Relaxed structures: amorphous SiO2/HfO2 with an oxide layer of 50% Li and 50% Ra

Each slab has the added oxide between SiO2 below and HfO2 above. Learned potentials melted, quenched and relaxed it. DFT then relaxed only its middle, for up to 12 steps.

A slab (Hf24Li4O102Ra4Si24), relaxed in r2SCAN:
158
Lattice="10.5 0 0 0 10.5 0 0 0 29" pbc="T T F"
O 3.003 5.303 5.298
O 2.218 7.992 5.332
O 0.328 6.162 5.531
O 0.389 10.054 5.569
Si 1.937 6.441 5.836
O 3.007 0.001 5.861
O 3.948 2.685 5.852
O 8.006 0.011 5.989
Si 4.059 4.326 6.144
O 5.602 4.932 6.078
O 9.13 8.247 6.058
Si 1.809 9.397 6.094
O 8.254 5.712 6.296
Si 9.542 6.713 6.409
Si 9.46 9.825 6.352
Si 3.913 1.186 6.571
O 5.473 0.71 6.727
Si 6.841 5.403 7.076
Si 6.946 0.243 7.233
O 2.064 6.485 7.462
O 3.537 4.511 7.625
O 1.465 8.93 7.657
O 9.767 10.467 7.842
O 6.519 6.773 7.899
O 10.076 6.903 7.936
O 3.166 1.264 8.016
O 7.048 4.171 8.131
O 6.835 9.361 8.103
O 7.665 1.368 8.184
Si 1.074 7.456 8.297
Si 9.141 1.09 8.858
O 5.426 2.366 8.983
Si 6.793 7.977 8.958
O 10.055 2.446 9.094
O 1.338 4.204 9.135
Si 2.94 4.351 9.13
Si 4.025 1.644 9.347
Si 6.487 3.489 9.495
O 3.345 5.711 9.938
O 1.266 7.418 9.855
O 8.078 7.723 9.896
O 4.229 0.147 10.001
O 3.345 2.991 9.98
O 5.545 8.258 9.966
Si 0.391 3.351 10.15
O 9.029 0.318 10.283
O 7.403 2.595 10.517
O 6.032 4.718 10.494
Si 2.485 6.831 10.723
Si 4.52 9.206 10.76
O 10.208 4.517 11.059
O 3.319 8.158 11.123
O 1.043 2.313 11.19
Si 8.408 7.581 11.482
O 9.88 7.02 11.762
Si 9.078 0.092 11.876
O 1.795 6.12 12.02
Si 7.007 2.338 12.081
Si 6.307 5.184 12.066
O 7.353 6.5 12.119
O 2.856 0.806 12.248
Si 0.166 5.645 12.168
O 8.435 9.095 12.164
O 5.008 9.709 12.222
O 5.471 1.781 12.345
O 0.104 0.241 12.44
Si 1.321 1.408 12.513
O 8.109 1.241 12.602
Si 4.389 0.614 12.8
O 7.069 3.833 12.752
O 5.065 5.602 12.933
Li 3.541 6.514 13.325
O 10.425 5.266 13.666
O 1.302 2.156 13.9
O 4.274 0.478 14.395
O 3.433 7.597 14.841
Ra 6.521 6.83 15.297
Ra 9.964 3.36 15.446
Ra 0.366 7.242 15.479
Hf 3.593 9.398 15.525
Ra 3.351 2.954 15.571
Li 3.432 6.087 16.128
O 1.769 5.061 16.22
O 5.167 4.831 16.262
O 8.712 5.668 16.267
O 1.899 9.734 16.406
Li 6.462 3.215 16.695
O 5.076 9.341 16.714
O 0.142 1.56 17.845
O 6.622 1.647 17.789
O 3.471 1.024 18.03
O 10.336 4.144 18.024
O 3.473 6.49 17.985
O 0.148 6.656 18.031
O 6.732 6.673 18.005
O 3.424 3.867 18.055
O 7.052 4.166 18.086
Hf 1.421 0.083 18.239
Hf 8.692 5.429 18.244
Hf 5.493 0.059 18.329
Hf 1.679 5.101 18.261
Hf 5.172 5.112 18.307
O 10.195 9.457 18.517
Li 8.758 0.119 18.585
O 7.251 9.543 18.668
O 1.978 8.938 19.376
O 4.956 8.954 19.536
Hf 3.436 2.473 19.568
Hf 7.035 2.681 19.589
Hf 10.36 2.675 19.561
Hf 3.462 7.653 19.634
Hf 0.142 7.878 19.569
Hf 6.777 7.881 19.57
O 1.67 3.672 19.766
O 5.199 3.678 19.774
O 8.705 3.925 19.868
O 8.703 6.895 19.86
O 1.671 1.158 20.035
O 8.683 1.344 20.023
O 1.727 6.432 20.048
O 5.239 1.177 20.065
O 5.182 6.423 20.06
O 3.446 2.392 21.715
O 6.943 2.392 21.712
O 10.444 2.394 21.712
O 3.446 7.639 21.699
O 6.95 7.643 21.698
O 10.453 7.64 21.696
O 3.449 5.11 21.898
O 6.948 5.113 21.891
O 10.448 5.112 21.896
O 3.447 10.364 21.903
O 6.946 10.366 21.907
O 10.449 10.366 21.9
Hf 1.698 0.981 22.195
Hf 5.197 0.981 22.199
Hf 8.698 0.981 22.196
Hf 1.699 6.227 22.179
Hf 5.198 6.229 22.177
Hf 8.698 6.23 22.177
Hf 3.448 3.645 23.297
Hf 6.947 3.648 23.292
Hf 10.446 3.646 23.294
Hf 3.447 8.888 23.287
Hf 6.948 8.89 23.288
Hf 10.45 8.889 23.284
O 5.201 7.596 23.65
O 8.7 7.597 23.65
O 1.693 2.347 23.669
O 5.199 2.35 23.672
O 8.695 2.352 23.668
O 1.698 4.79 23.712
O 5.199 4.794 23.713
O 8.695 4.796 23.711
O 1.697 7.591 23.655
O 1.698 10.033 23.716
O 5.194 10.037 23.722
O 8.701 10.038 23.717

A slab (Hf24Li4O102Ra4Si24), relaxed in r2SCAN:
158
Lattice="10.5 0 0 0 10.5 0 0 0 29" pbc="T T F"
O 2.867 2.865 5.436
O 5.545 3.432 5.403
O 0.218 3.483 5.398
O 0.972 0.906 5.535
O 7.656 1.917 5.472
O 0.403 8.743 5.592
O 8.999 10.304 5.591
O 10.279 6.094 5.709
O 8.203 4.44 5.808
Si 1.363 2.436 5.925
Si 7.058 3.302 6.02
O 2.228 7.192 6.121
Si 0.024 10.211 6.113
Si 9.795 4.607 6.159
Si 7.805 0.562 6.337
Si 4.264 2.882 6.282
Si 0.621 7.326 6.332
O 6.435 10.212 6.332
O 4.045 9.175 6.582
O 4.459 1.349 6.811
Si 3.308 7.849 7.13
Si 5.028 10.358 7.115
O 4.31 6.599 7.42
O 1.403 2.57 7.547
O 4.238 3.925 7.54
O 6.815 3.069 7.591
O 10.083 4.404 7.77
O 0.079 10.281 7.75
O 8.265 0.832 7.882
O 0.199 7.421 7.916
O 2.075 5.135 7.952
Si 3.682 5.298 8.174
Si 1.043 3.939 8.346
O 2.537 8.238 8.519
O 5.268 10.115 8.694
Si 9.358 0.05 8.803
O 8.836 9.039 9.086
Si 6.49 3.142 9.199
Si 9.729 7.688 9.18
O 8.672 6.53 9.505
O 4.889 2.988 9.704
O 7.209 4.465 9.713
O 4.225 5.53 9.679
O 0.935 3.795 9.914
Si 1.93 8.258 10.018
O 9.964 0.699 10.148
O 0.379 7.796 10.307
Si 5.497 9.786 10.295
O 6.852 2.008 10.407
Si 7.623 5.809 10.494
O 4.702 8.398 10.524
O 1.889 9.814 10.473
O 6.289 6.623 10.832
Si 4.499 6.792 10.759
O 2.764 7.158 10.834
O 4.643 0.524 10.992
Si 5.235 2 10.991
Li 4.078 4.258 11.115
O 6.851 9.687 11.126
Si 0.767 0.264 11.157
O 1.545 1.684 11.33
Si 1.187 3.234 11.407
O 8.439 5.483 11.889
O 2.395 4.068 12.041
Li 2.127 5.967 11.974
O 10.267 3.509 12.19
O 4.357 5.914 12.176
O 4.812 2.769 12.336
Li 6.347 8.121 12.26
O 0.14 10.243 12.507
Ra 8.274 0.926 12.7
Si 9.666 4.938 12.79
O 0.415 6.003 12.871
Si 4.299 6.455 13.751
O 2.688 6.941 13.784
Hf 3.434 3.345 13.88
O 5.483 7.477 13.93
O 1.792 2.237 14.206
O 9.247 4.53 14.28
Si 1.286 6.235 14.314
O 4.367 5.084 14.641
O 9.635 1.447 14.883
O 1.629 4.766 14.942
Hf 0.138 3.08 15.034
Ra 1.359 10.176 14.962
O 0.36 7.221 15.197
O 4.375 2.514 15.301
Ra 7.69 6.387 15.767
O 6.886 4.011 16.286
O 2.567 8.059 16.475
Hf 5.037 3.822 16.678
O 0.309 3.035 16.978
Hf 0.73 7.46 17.201
O 9.235 8.071 17.237
O 10.153 5.641 17.622
O 5.121 5.852 17.654
O 5.179 8.947 17.679
O 5.5 2.355 17.941
Hf 3.814 7.543 17.896
O 0.63 9.451 17.891
O 3.14 3.588 18.047
Ra 8.217 2.3 18.054
Hf 1.251 4.248 18.231
O 2.055 6.125 18.215
O 7.649 10.233 18.731
Hf 9.217 9.075 18.951
O 2.554 1.161 19.125
O 7.707 4.724 19.094
O 2.708 8.389 19.324
Hf 4.165 2.319 19.356
Hf 9.257 5.884 19.403
O 7.74 7.425 19.407
Hf 6.019 9.369 19.39
Hf 6.079 5.771 19.483
Hf 1.635 10.041 19.554
O 0.007 4.268 19.843
O 10.231 0.198 19.927
O 5.096 7.518 19.936
O 10.407 7.567 19.899
O 5.064 0.518 19.973
O 4.973 4.169 20.013
Li 1.89 6.806 20.06
O 1.202 2.343 21.605
O 6.451 2.342 21.603
O 1.204 5.844 21.606
O 6.454 5.844 21.605
O 1.203 9.342 21.604
O 6.453 9.342 21.605
O 3.924 2.341 21.799
O 9.175 2.34 21.798
O 3.924 5.839 21.8
O 9.175 5.84 21.8
O 3.925 9.338 21.8
O 9.174 9.34 21.8
Hf 5.038 0.59 22.087
Hf 10.288 0.59 22.087
Hf 5.038 4.089 22.088
Hf 10.29 4.089 22.088
Hf 5.039 7.59 22.089
Hf 10.289 7.591 22.088
Hf 2.452 2.338 23.188
Hf 7.702 2.338 23.188
Hf 2.453 5.838 23.191
Hf 7.703 5.838 23.19
Hf 2.453 9.337 23.19
Hf 7.703 9.338 23.188
O 1.157 0.592 23.561
O 3.598 0.588 23.61
O 6.406 0.594 23.561
O 8.848 0.588 23.611
O 1.156 4.092 23.562
O 3.598 4.088 23.614
O 6.407 4.092 23.56
O 8.848 4.088 23.613
O 1.156 7.594 23.564
O 3.597 7.586 23.613
O 6.406 7.593 23.564
O 8.847 7.588 23.612

A slab (Hf24Li4O102Ra4Si24), relaxed in r2SCAN:
158
Lattice="10.5 0 0 0 10.5 0 0 0 29" pbc="T T F"
O 1.528 5.65 5.384
O 10.086 7.745 5.484
O 4.692 8.739 5.525
O 2.846 0.21 5.633
O 2.357 2.89 5.585
O 7.409 8.107 5.572
O 0.362 1.265 5.659
O 3.949 4.829 6.009
O 2.122 8.178 6.004
Si 1.901 1.433 6.147
Si 2.369 4.428 6.139
Si 0.961 7.053 6.066
O 8.904 10.155 6.053
Si 8.849 8.543 6.205
Si 3.306 9.261 6.231
O 8.444 2.309 6.285
O 6.804 4.389 6.298
Si 5.981 8.136 6.335
Si 9.491 1.085 6.505
Si 5.364 5.053 6.779
O 5.612 6.641 6.819
Si 8.04 3.655 7.108
O 9.398 4.539 7.36
O 1.598 4.3 7.595
O 0.579 6.617 7.583
O 6.166 9.104 7.643
O 1.927 1.31 7.78
O 8.875 8.168 7.779
O 3.611 9.394 7.831
O 9.86 1.13 8.092
Si 0.256 5.11 8.098
O 5.057 4.369 8.21
O 7.438 3.297 8.585
Si 4.966 9.235 8.722
Si 0.757 1.27 8.897
Si 8.739 8.735 9.321
O 5.125 0.155 9.427
O 6.535 5.707 9.357
Si 6.253 4.026 9.478
Li 3.547 4.172 9.481
O 1.113 10.316 9.501
O 10.492 5.116 9.687
O 8.284 10.26 9.696
O 5.089 8.024 9.823
O 0.711 2.409 10.001
O 5.104 2.799 9.982
O 7.671 7.84 10.098
Si 6.306 6.994 10.233
O 2.129 7.834 10.273
O 10.077 8.435 10.26
Si 5.126 1.301 10.547
Si 1.089 9.038 10.46
O 3.195 5.417 10.725
O 6.937 4.022 11.048
Si 8.031 0.305 11.245
Si 10.25 5.26 11.287
O 3.702 0.996 11.353
O 6.51 0.982 11.39
Si 2.419 6.606 11.364
O 9.224 1.425 11.549
Si 0.083 2.295 11.501
O 8.804 5.858 11.72
O 6.316 6.537 11.819
O 0.878 6.224 11.918
Li 8.769 7.905 11.934
O 1.519 9.722 11.878
O 10.303 3.792 12.002
Si 7.302 5.171 12.118
Si 2.416 0.528 12.258
O 8.091 9.629 12.307
O 1.285 1.706 12.428
O 3.09 7.314 12.715
Ra 5.648 9.3 13.384
O 7.253 4.73 13.627
O 3.071 0.187 13.676
Si 2.837 7.306 14.333
O 3.509 3.45 14.839
O 2.231 5.853 14.828
O 1.522 8.168 14.811
Li 0.932 9.988 14.939
O 5.417 1.163 14.958
O 8.992 7.253 14.956
Hf 3.46 1.498 15.146
O 4.216 7.615 15.082
Ra 9.29 2.167 15.337
Ra 5.684 5.287 15.529
Hf 0.246 6.643 15.493
O 9.662 10.1 15.527
O 1.494 1.292 15.687
O 6.822 9.499 15.903
O 0.301 4.711 16.112
Hf 2.275 4.272 16.168
Hf 8.627 8.734 16.312
O 3.738 0.3 16.849
Hf 5.837 0.454 16.791
O 7.039 1.976 17.252
O 3.097 2.718 17.346
O 10.473 7.468 17.258
O 3.212 5.313 17.547
O 7.201 7.264 17.589
Hf 1.759 1.076 17.731
O 0.09 2.2 17.677
Ra 3.632 8.208 18.097
O 8.778 9.431 18.322
O 1.279 9.792 18.409
O 5.864 4.496 18.52
Li 1.541 5.948 18.451
O 5.756 9.96 18.576
O 8.55 4.404 18.79
Hf 6.965 2.809 19.047
Hf 7.176 5.916 19.027
Hf 3.387 3.582 19.14
Hf 0.044 8.427 19.107
Hf 10.26 3.369 19.192
O 1.5 4.373 19.213
Hf 7.1 8.776 19.214
O 2.032 1.961 19.593
O 5.141 2.219 19.618
O 1.575 7.285 19.625
O 8.747 2.002 19.718
O 5.687 7.215 19.662
O 8.727 7.219 19.719
O 0.029 3.292 21.283
O 3.53 3.291 21.285
O 7.032 3.294 21.284
O 0.032 8.541 21.282
O 3.53 8.541 21.28
O 7.03 8.543 21.282
O 0.036 0.766 21.48
O 3.533 0.765 21.48
O 7.032 0.767 21.479
O 0.034 6.015 21.479
O 3.532 6.014 21.479
O 7.032 6.016 21.478
Hf 1.785 1.88 21.77
Hf 5.283 1.88 21.769
Hf 8.784 1.88 21.767
Hf 1.783 7.129 21.766
Hf 5.282 7.13 21.766
Hf 8.783 7.13 21.765
Hf 0.033 4.543 22.867
Hf 3.533 4.544 22.869
Hf 7.033 4.544 22.867
Hf 0.034 9.793 22.866
Hf 3.532 9.792 22.867
Hf 7.031 9.794 22.866
O 8.783 3.248 23.239
O 1.78 3.252 23.239
O 5.282 3.251 23.239
O 1.785 8.501 23.236
O 5.281 8.5 23.237
O 8.781 8.498 23.237
O 1.783 0.442 23.298
O 5.282 0.441 23.295
O 8.783 0.438 23.29
O 1.783 5.693 23.296
O 5.283 5.692 23.293
O 8.783 5.689 23.29

A slab (Hf24Li4O102Ra4Si24), relaxed in r2SCAN:
158
Lattice="10.5 0 0 0 10.5 0 0 0 29" pbc="T T F"
O 2.196 9.582 5.381
O 3.457 1.497 5.52
O 4.907 9.695 5.54
O 2.229 6.995 5.666
O 3.56 4.339 5.763
O 10.252 8.343 5.896
Si 3.481 10.419 5.951
Si 1.383 8.343 6.1
O 7.583 8.795 6.151
Si 2.72 5.62 6.43
Si 3.714 2.834 6.45
Si 6.082 9.27 6.616
O 9.355 0.16 6.736
O 10.402 2.577 6.661
O 1.267 4.969 6.751
Si 9.071 9.065 6.807
O 5.261 2.635 6.971
O 6.335 0.138 7.431
Si 0.986 3.529 7.425
Si 9.438 1.567 7.517
O 2.467 2.821 7.547
O 5.471 8.047 7.48
O 3.37 10.364 7.592
O 7.912 2.169 7.67
O 3.667 6.087 7.676
O 1.453 8.596 7.706
Si 6.341 1.71 7.787
O 9.073 8.654 8.396
Si 4.519 7.212 8.489
Si 2.511 9.425 8.61
O 0.241 3.894 8.798
O 10.253 1.353 8.911
O 9.43 6.233 9.137
O 3.45 8.221 9.2
O 5.802 1.878 9.308
O 5.345 6.452 9.673
Si 9.047 7.683 9.681
O 1.763 10.322 9.696
Si 10.246 5.008 9.848
Si 0.691 1.018 10.163
O 7.545 7.712 10.228
O 0.961 5.709 10.693
Si 5.942 1.83 10.918
O 1.536 2.124 10.875
Si 6.341 6.885 10.878
O 9.229 4.402 10.959
O 9.964 7.84 11.032
Li 3.177 1.427 11.093
O 6.269 0.19 11.215
O 10.056 0.338 11.152
O 7.205 2.822 11.241
O 1.958 8.14 11.352
Si 0.794 7.06 11.578
O 6.892 5.531 11.711
O 3.752 9.948 11.692
O 4.692 2.267 11.798
Si 7.887 4.162 11.801
O 5.635 8.012 11.825
Si 5.32 9.621 12.09
Si 2.491 9.226 12.409
Li 7.734 0.136 12.575
Si 10.32 0.351 12.736
Li 3.515 3.61 12.89
O 1.416 10.356 12.908
O 0.921 6.712 13.19
O 10.024 1.842 13.384
O 8.29 3.895 13.396
O 9.341 9.848 13.496
O 3.353 5.623 13.608
O 5.53 9.987 13.59
O 2.876 8.37 13.744
Li 5.442 1.423 13.835
O 7.34 1.469 13.816
Si 8.618 2.329 14.144
Si 2.419 6.802 14.09
O 4.048 2.959 14.624
Ra 5.755 5.131 14.735
Ra 10.369 4.971 15.242
Ra 7.202 9.307 15.374
Ra 0.708 9.383 15.485
O 1.943 6.835 15.649
O 8.966 2.513 15.708
Si 3.785 2.088 15.911
O 5.616 7.242 15.963
O 9.13 7.227 15.953
O 2.353 1.346 16.057
O 5.072 1.133 16.175
O 3.783 2.826 17.5
O 0.147 0.586 17.614
O 7.403 0.572 17.63
O 3.799 5.679 17.631
O 0.262 3.163 17.706
O 0.302 5.804 17.708
O 7.283 5.796 17.683
O 3.685 8.3 17.714
O 7.251 3.118 17.766
O 0.391 8.329 17.819
Hf 9.005 1.881 17.913
Hf 2.091 6.902 17.933
Hf 5.529 7.004 17.868
Hf 9.001 7.039 17.893
O 7.291 8.351 17.856
Hf 1.764 1.82 17.958
Hf 5.764 1.766 17.981
O 2.188 0.227 19.103
O 5.386 0.221 19.175
Hf 3.815 4.378 19.228
Hf 0.26 4.484 19.293
Hf 7.284 4.5 19.272
Hf 3.773 9.427 19.322
Hf 0.247 9.665 19.267
Hf 7.329 9.691 19.283
O 9.04 0.355 19.47
O 2.08 5.516 19.472
O 5.503 5.496 19.487
O 9.035 5.563 19.5
O 2.065 2.978 19.658
O 5.449 2.956 19.675
O 9.049 3.015 19.663
O 2.054 8.201 19.738
O 5.502 8.242 19.718
O 9.066 8.33 19.692
O 0.282 4.144 21.387
O 3.781 4.143 21.389
O 7.284 4.144 21.387
O 0.282 9.392 21.369
O 3.779 9.391 21.369
O 7.281 9.392 21.371
O 0.284 1.621 21.578
O 3.786 1.618 21.578
O 7.285 1.62 21.579
O 0.282 6.865 21.57
O 3.784 6.866 21.572
O 7.283 6.865 21.571
Hf 2.035 2.735 21.874
Hf 5.534 2.735 21.874
Hf 9.034 2.736 21.873
Hf 2.033 7.983 21.854
Hf 5.534 7.983 21.854
Hf 9.034 7.981 21.854
Hf 0.284 0.146 22.957
Hf 3.784 0.144 22.957
Hf 7.285 0.146 22.958
Hf 0.283 5.402 22.967
Hf 3.783 5.403 22.968
Hf 7.283 5.402 22.968
O 2.031 4.11 23.342
O 5.533 4.111 23.342
O 9.032 4.11 23.343
O 2.034 9.357 23.322
O 5.532 9.357 23.321
O 9.036 9.355 23.322
O 2.035 1.296 23.393
O 5.536 1.295 23.396
O 9.034 1.295 23.395
O 2.032 6.552 23.387
O 5.533 6.553 23.389
O 9.033 6.551 23.389

A slab (Hf24Li4O102Ra4Si24), relaxed in r2SCAN:
158
Lattice="10.5 0 0 0 10.5 0 0 0 29" pbc="T T F"
O 2.8 1.732 5.314
O 3.78 4.45 5.407
O 2.109 9.531 5.546
O 5.702 6.305 5.662
O 2.849 6.98 5.739
Si 3.501 2.99 6.096
Si 4.111 5.93 6.058
O 8.087 7.658 6.132
Si 2.239 0.499 6.244
O 0.204 7.961 6.444
Si 1.842 8.138 6.388
O 8.111 5.045 6.535
Si 7.133 6.383 6.534
O 4.866 2.257 6.586
O 9.102 10.183 6.649
O 0.777 1.049 6.671
Si 9.228 8.556 6.902
O 8.94 2.442 6.959
Si 9.775 1.052 7.258
O 2.535 3.349 7.36
O 3.264 0.193 7.526
Si 8.142 3.76 7.56
O 4.159 5.885 7.681
O 6.579 3.515 7.838
O 2.259 8.384 7.957
Si 5.511 2.351 8.06
O 6.653 6.576 8.076
O 4.837 8.443 8.09
Si 3.508 9.333 8.419
Si 5.133 6.892 8.525
O 8.918 8.432 8.492
O 6.283 1.079 8.706
O 9.939 0.973 8.878
Si 2.794 3.078 8.93
O 4.367 2.756 9.129
O 8.663 4.085 9.07
O 0.285 6.484 9.281
O 1.816 1.939 9.54
O 2.211 4.51 9.597
Si 9.536 7.551 9.717
O 3.531 9.702 9.966
Si 0.339 1.59 10.125
O 4.968 6.65 10.104
Si 6.867 0.828 10.216
Si 1.132 5.483 10.206
O 8.391 6.659 10.387
Si 8.581 3.428 10.532
O 8.026 10.232 10.45
O 7.508 2.245 10.667
O 10.131 2.955 10.706
O 10.076 8.579 10.81
O 5.601 0.431 11.14
O 0.067 0.505 11.27
Si 4.333 9.918 11.368
Si 9.357 9.907 11.433
O 8.207 4.45 11.704
O 0.859 5.608 11.705
Si 5.083 6.9 11.75
Si 8.108 6.075 11.879
O 5.032 8.555 11.899
O 6.618 6.528 12.282
O 3.284 10.425 12.441
O 1.865 2.33 12.526
O 4.008 6.181 12.614
O 8.817 9.883 12.909
Li 7.022 10.366 12.888
O 9.206 6.47 12.97
Si 2.542 1.155 13.338
Si 0.343 6.147 13.275
O 1.083 7.491 13.596
Ra 10.008 2.425 13.904
O 6.529 1.171 13.955
O 3.887 1.818 14.049
O 0.544 4.856 14.162
O 1.605 0.434 14.43
Ra 3.291 4.536 14.659
Si 5.266 1.513 14.853
Ra 3.384 8.595 14.912
Li 6.868 6.62 15.151
Ra 10.029 8.927 15.277
Li 7.247 0.437 15.729
O 5.144 6.498 15.794
O 5.152 0.279 15.942
O 5.356 2.761 15.909
O 8.51 1.874 15.978
O 8.398 6.938 16.065
Li 7.088 3.219 16.399
O 1.537 7.612 16.427
O 7.646 10.145 17.413
O 3.204 2.601 17.591
O 3.315 5.212 17.628
O 0.044 0.066 17.72
Hf 4.893 1.451 17.687
O 0.091 2.696 17.653
O 6.933 4.888 17.655
Hf 5.176 6.256 17.724
O 3.193 0.075 17.757
Hf 8.82 1.417 17.832
O 10.437 5.611 17.906
Hf 8.467 6.399 17.898
O 6.836 2.095 18.034
Hf 1.809 6.599 18.006
Hf 1.619 1.467 18.172
O 3.831 7.699 18.253
O 6.631 7.492 18.426
O 9.04 8.098 18.87
Hf 7.164 9.303 19.084
Hf 6.863 3.714 19.349
Hf 3.373 3.942 19.292
Hf 10.414 4.052 19.272
O 1.539 8.141 19.296
Hf 3.342 9.31 19.262
O 4.976 2.684 19.449
O 8.754 2.824 19.392
Hf 10.448 9.375 19.351
O 5.269 10.233 19.409
O 1.652 2.802 19.658
O 5.145 5.231 19.684
O 1.679 0.136 19.803
O 8.722 0.068 19.779
O 1.731 5.321 19.786
O 8.61 5.275 19.77
O 3.435 4.142 21.41
O 6.935 4.141 21.412
O 10.434 4.143 21.414
O 3.435 9.39 21.411
O 6.934 9.391 21.412
O 10.434 9.392 21.41
O 3.435 1.418 21.607
O 6.935 1.419 21.608
O 10.435 1.419 21.608
O 3.435 6.669 21.608
O 6.936 6.668 21.608
O 10.436 6.67 21.605
Hf 1.684 0.306 21.893
Hf 5.185 0.305 21.895
Hf 8.684 0.307 21.895
Hf 1.684 5.556 21.896
Hf 5.185 5.556 21.896
Hf 8.685 5.555 21.895
Hf 3.435 2.892 22.994
Hf 6.935 2.893 22.996
Hf 10.435 2.892 22.996
Hf 3.435 8.142 22.995
Hf 6.936 8.141 22.995
Hf 10.435 8.141 22.994
O 1.684 1.745 23.419
O 5.185 1.746 23.42
O 8.685 1.747 23.421
O 1.688 4.186 23.368
O 5.181 4.186 23.369
O 8.682 4.188 23.37
O 1.684 6.995 23.42
O 5.186 6.996 23.42
O 8.688 6.995 23.421
O 1.683 9.436 23.366
O 5.184 9.436 23.368
O 8.684 9.436 23.368

A slab (Hf24Li4O102Ra4Si24), relaxed in r2SCAN:
158
Lattice="10.5 0 0 0 10.5 0 0 0 29" pbc="T T F"
O 2.996 5.014 5.131
O 5.366 3.873 5.532
O 5.246 6.572 5.472
Si 4.455 5.193 5.834
O 0.257 4.085 6.096
O 7.318 8.254 6.067
Si 1.819 4.564 6.199
O 7.016 1.911 6.271
O 10.146 8.079 6.421
Si 5.887 7.631 6.557
O 3.101 0.407 6.653
O 2.465 3.141 6.72
Si 5.922 2.995 6.792
O 4.772 8.794 6.81
O 1.563 6.036 6.862
Si 8.675 8.676 6.905
O 8.685 10.321 6.953
O 2.119 8.527 7.239
Si 8.118 1.306 7.305
Si 0.922 7.451 7.301
Si 3.167 1.871 7.4
O 9.255 2.443 7.416
Si 3.418 9.474 7.386
O 4.739 2.2 7.549
Si 10.026 3.853 7.549
O 4.248 5.209 7.492
O 6.521 4.073 7.883
O 9.201 5.213 7.95
O 6.17 6.789 7.93
O 8.483 7.932 8.33
Si 5.619 5.339 8.403
O 7.323 1.287 8.72
O 0.644 3.569 8.703
Si 9.276 6.598 8.849
O 0.328 7.123 8.795
O 2.486 1.594 8.856
O 3.622 9.763 8.988
Si 3.547 0.664 9.771
O 5.041 1.201 10
Li 1.31 2.723 9.973
O 5.263 5.388 9.968
Si 6.623 0.865 10.106
O 8.785 6.229 10.355
O 6.872 9.812 10.493
O 3.28 6.835 11.09
Si 4.858 6.349 11.215
O 2.92 0.663 11.26
O 5.962 7.519 11.348
O 7.154 1.726 11.361
O 0.116 4.585 11.418
Si 9.146 5.226 11.554
O 8.103 4.052 11.767
Si 6.769 8.869 11.826
O 0.601 7.66 11.941
O 1.657 2.775 12.039
Si 2.161 7.133 12.273
O 8.387 8.541 12.254
Si 2.926 1.781 12.456
Si 7.594 2.707 12.536
O 4.108 2.893 12.459
O 4.987 5.431 12.55
Si 1.085 4.2 12.656
Si 9.681 7.717 12.781
O 9.21 6.136 12.945
O 1.905 5.602 12.982
O 5.995 9.536 13.052
Li 3.917 9.677 13.206
Si 4.901 4.017 13.344
O 2.835 8.103 13.326
O 6.381 3.324 13.462
O 8.561 2.037 13.621
Li 10.365 2.072 13.596
O 2.808 0.958 13.793
O 0.44 3.787 14.064
O 10.027 8.161 14.311
Li 0.228 5.556 14.527
O 4.369 4.31 14.816
Ra 7.275 10.239 15.329
Ra 3.481 6.979 15.538
Ra 7.759 3.963 15.801
Si 10.47 7.983 15.886
Ra 3.166 2.201 16.021
O 0.298 6.378 16.157
O 1.271 8.874 16.323
O 5.18 8.938 16.323
O 6.119 1.993 16.576
O 9.347 8.718 16.798
O 1.532 0.748 17.971
O 1.459 3.842 17.984
O 8.76 6.284 18.001
O 9.49 0.665 18.149
O 9.418 3.739 18.087
Hf 0.347 9.514 18.098
O 4.203 0.588 18.17
O 4.222 3.951 18.225
O 6.668 4.21 18.195
Hf 5.16 9.15 18.226
Hf 0.168 5.601 18.264
O 3.876 7.282 18.278
Hf 5.567 2.271 18.423
Hf 0.282 2.261 18.637
O 0.771 7.516 18.593
O 6.727 10.36 18.64
O 6.453 7.603 18.712
Hf 5.473 5.764 18.845
Hf 8.231 7.234 19.628
Hf 2.895 0.535 19.725
Hf 8.22 0.496 19.707
Hf 2.835 3.941 19.715
Hf 8.121 4.013 19.698
O 7.061 2.23 19.761
O 1.703 5.624 19.782
Hf 2.525 7.526 19.778
O 1.612 9.423 19.782
O 9.177 9.123 19.965
O 1.694 2.239 20.066
O 4.113 9.21 20.145
O 4.236 2.199 20.205
O 9.505 2.228 20.233
O 9.566 5.592 20.2
O 6.949 5.66 20.215
O 4.18 5.6 20.287
O 8.285 0.435 21.849
O 8.286 3.912 21.85
O 8.299 7.423 21.845
O 3.034 0.434 21.859
O 3.035 3.913 21.858
O 3.048 7.423 21.854
O 0.326 7.421 22.046
O 5.574 7.422 22.042
O 0.315 0.425 22.055
O 5.563 0.425 22.054
O 0.315 3.918 22.056
O 5.564 3.918 22.054
Hf 4.447 2.172 22.345
Hf 9.699 2.171 22.338
Hf 4.459 5.671 22.336
Hf 9.711 5.67 22.332
Hf 4.458 9.172 22.338
Hf 9.711 9.172 22.33
Hf 1.789 0.423 23.446
Hf 7.042 0.424 23.437
Hf 1.79 3.918 23.445
Hf 7.042 3.918 23.438
Hf 1.797 7.42 23.439
Hf 7.048 7.421 23.43
O 3.085 2.174 23.827
O 8.335 2.173 23.818
O 3.093 5.67 23.809
O 8.343 5.67 23.8
O 3.093 9.174 23.81
O 8.344 9.175 23.799
O 0.641 2.171 23.868
O 5.894 2.173 23.867
O 0.652 5.674 23.863
O 5.903 5.676 23.858
O 0.651 9.168 23.861
O 5.904 9.169 23.86
